Relaxed structures from a DFT study of Al on Ga's site next to interstitial O in Ga2O3 (C2/m); on the Ga site with 6 O at a mean 2.00 Å

They can include metastable forms, forms that only their symmetry keeps from distorting, and reference structures, such as a clean host or a free molecule. Many lattices were held, and may come from another functional. Learned potentials proposed many of the starting structures, and made any amorphous part.

A supercell with the defect (1 Al, 67 Ga and 103 O atoms, charge -1, net moment 1 μB), relaxed in HSE06:
171
Lattice="-3.3507 -4.5598 -11.2842 -1.3888 -12.1593 5.641 -10.8679 6.0797 -5.6454" pbc="T T T"
Ga -13.529 -1.501 -15.269
Ga -13.513 1.551 -15.235
O -13.075 -4.542 -13.502
O -13.074 -1.509 -13.495
O -13.136 1.569 -13.434
Ga -10.146 -3.035 -12.976
Ga -10.173 0 -12.946
O -9.172 -1.514 -12.658
Ga -13.37 -6.087 -12.354
Ga -13.408 -3.035 -12.338
Ga -13.426 0.003 -12.341
O -11.493 -6.058 -11.756
O -11.5 -3.005 -11.689
O -11.527 0.012 -11.655
O -5.37 -4.551 -11.623
O -13.516 -7.611 -10.981
O -7.448 -6.074 -10.902
O -13.52 -4.556 -10.911
O -7.374 -2.992 -10.921
O -13.568 -1.511 -10.925
Ga -11.667 -10.657 -10.257
Ga -11.637 -7.61 -10.274
Ga -11.581 -4.488 -10.342
Ga -5.563 -6.069 -10.218
Ga -5.471 -3.015 -10.226
Ga -11.669 -1.497 -10.241
Ga -11.69 1.531 -10.249
O -9.651 -4.458 -10.068
O -9.703 -7.672 -10.022
O -3.64 -6.055 -9.891
O -9.749 -1.489 -9.925
O -9.776 1.533 -9.926
Ga -8.752 -9.16 -9.623
Ga -8.886 -6.071 -9.643
Ga -8.71 -2.981 -9.633
Ga -8.769 0.03 -9.632
O -11.423 -5.993 -9.25
O -12.028 -12.17 -9.078
O -11.989 -9.154 -9.12
O -5.89 -7.605 -9.076
O -5.868 -4.538 -9.072
O -11.99 -3.026 -9.107
O -12.022 0.011 -9.086
O -12.009 3.027 -9.073
O -5.836 -1.52 -9.049
O -13.237 -6.799 -8.476
O -8.387 -6.088 -7.873
O -8.328 0.009 -7.857
O -8.322 -12.155 -7.84
O -8.335 -9.128 -7.842
O -8.345 -3.052 -7.847
Ga -11.706 -6.135 -7.393
Ga -5.402 -13.677 -7.298
Ga -5.427 -10.649 -7.303
Ga -11.631 -9.123 -7.322
Ga -5.457 -7.619 -7.299
Ga -5.483 -4.595 -7.287
Ga -11.575 -3.057 -7.317
Ga -5.335 -1.544 -7.279
Ga -11.56 -0.011 -7.312
Ga -11.57 3.034 -7.3
O -4.422 -12.153 -7.018
O -10.598 -10.63 -7.012
O -4.45 -9.124 -7.01
O -10.638 -7.614 -7.016
O -4.473 -6.104 -7.001
O -10.66 -4.606 -7.005
O -10.577 -1.533 -7.031
O -10.581 1.513 -7.016
O -10.584 4.551 -7.006
O -4.505 -3.13 -6.855
Ga -8.634 -13.673 -6.677
Ga -8.676 -10.639 -6.676
Ga -8.727 -7.602 -6.703
Ga -8.744 -4.584 -6.706
Ga -8.656 -1.524 -6.707
Ga -8.674 1.523 -6.693
Al -2.64 -3.101 -6.566
O -6.739 -13.653 -6.001
O -6.765 -10.636 -6.005
O -13.001 -9.123 -6.048
O -6.804 -7.606 -6.014
O -6.835 -4.597 -6.011
O -6.768 -1.529 -6.029
O -6.793 1.533 -6.008
O -12.964 -6.08 -5.949
O -8.806 -12.149 -5.27
O -8.841 -9.123 -5.277
O -8.869 -6.101 -5.285
O -2.732 -4.537 -5.265
O -8.855 -3.051 -5.305
O -8.835 -0.001 -5.298
O -8.84 3.043 -5.281
O -2.736 -1.611 -5.2
Ga -6.882 -12.162 -4.58
Ga -6.933 -9.122 -4.607
Ga -13.115 -7.597 -4.586
Ga -6.971 -6.086 -4.611
Ga -6.964 -3.051 -4.628
Ga -6.938 -0.009 -4.627
Ga -6.949 3.034 -4.598
O -4.953 -15.147 -4.293
O -4.974 -12.159 -4.253
O -5.013 -9.126 -4.276
O -11.192 -7.604 -4.269
O -5.045 -6.082 -4.27
O -11.181 -4.558 -4.267
O -11.154 -1.511 -4.282
O -11.151 1.529 -4.276
O -5.075 -3.047 -4.206
O -5.042 -0.012 -4.238
Ga -3.995 -10.639 -3.963
Ga -10.184 -9.106 -3.984
Ga -4.046 -7.597 -3.981
Ga -10.207 -6.083 -3.988
Ga -4.07 -4.559 -3.961
Ga -10.183 -3.043 -4.002
Ga -10.163 0.006 -3.991
Ga -3.892 -13.633 -3.885
Ga -4.066 -1.536 -3.929
O -7.308 -4.568 -3.452
O -7.31 -1.522 -3.481
O -7.293 1.513 -3.451
O -7.266 -10.636 -3.441
O -7.285 -7.604 -3.445
O -3.627 -10.597 -2.168
O -9.722 -9.116 -2.21
O -3.586 -7.589 -2.207
O -9.728 -6.089 -2.215
O -3.571 -4.553 -2.199
O -9.711 -3.048 -2.242
O -3.564 -1.517 -2.172
O -3.568 1.523 -2.191
O -4.091 -13.828 -2.025
Ga -6.839 -10.616 -1.662
Ga -6.832 -7.579 -1.671
Ga -6.817 -4.549 -1.687
Ga -6.799 -1.515 -1.729
O -5.857 -9.094 -1.359
O -5.83 -6.069 -1.387
O -11.954 -4.568 -1.389
O -5.819 -3.035 -1.418
O -5.807 0.005 -1.438
O -5.877 -12.112 -1.29
Ga -3.917 -6.073 -1.05
Ga -10.044 -4.555 -1.055
Ga -3.949 -12.168 -1.045
Ga -3.943 -9.102 -1.026
Ga -10.065 -7.594 -1.042
Ga -3.926 -3.032 -1.02
Ga -3.913 0.006 -1.015
O -2.043 -9.107 -0.362
O -8.167 -7.601 -0.368
O -2.025 -6.086 -0.366
O -8.149 -4.583 -0.396
O -2.03 -3.038 -0.349
O -4.108 -10.627 0.39
O -4.091 -7.6 0.368
O -10.218 -6.094 0.37
O -4.065 -4.582 0.359
Ga -2.195 -7.605 1.042
Ga -2.189 -4.561 1.045
Ga -2.224 -10.648 1.057
O -6.427 -9.136 1.387
O -6.402 -6.111 1.362
Ga -5.437 -10.656 1.683
Ga -5.426 -7.626 1.67
O -2.566 -12.161 2.236
O -2.535 -9.112 2.215
O -2.535 -6.081 2.206
Ga -2.083 -12.162 3.995
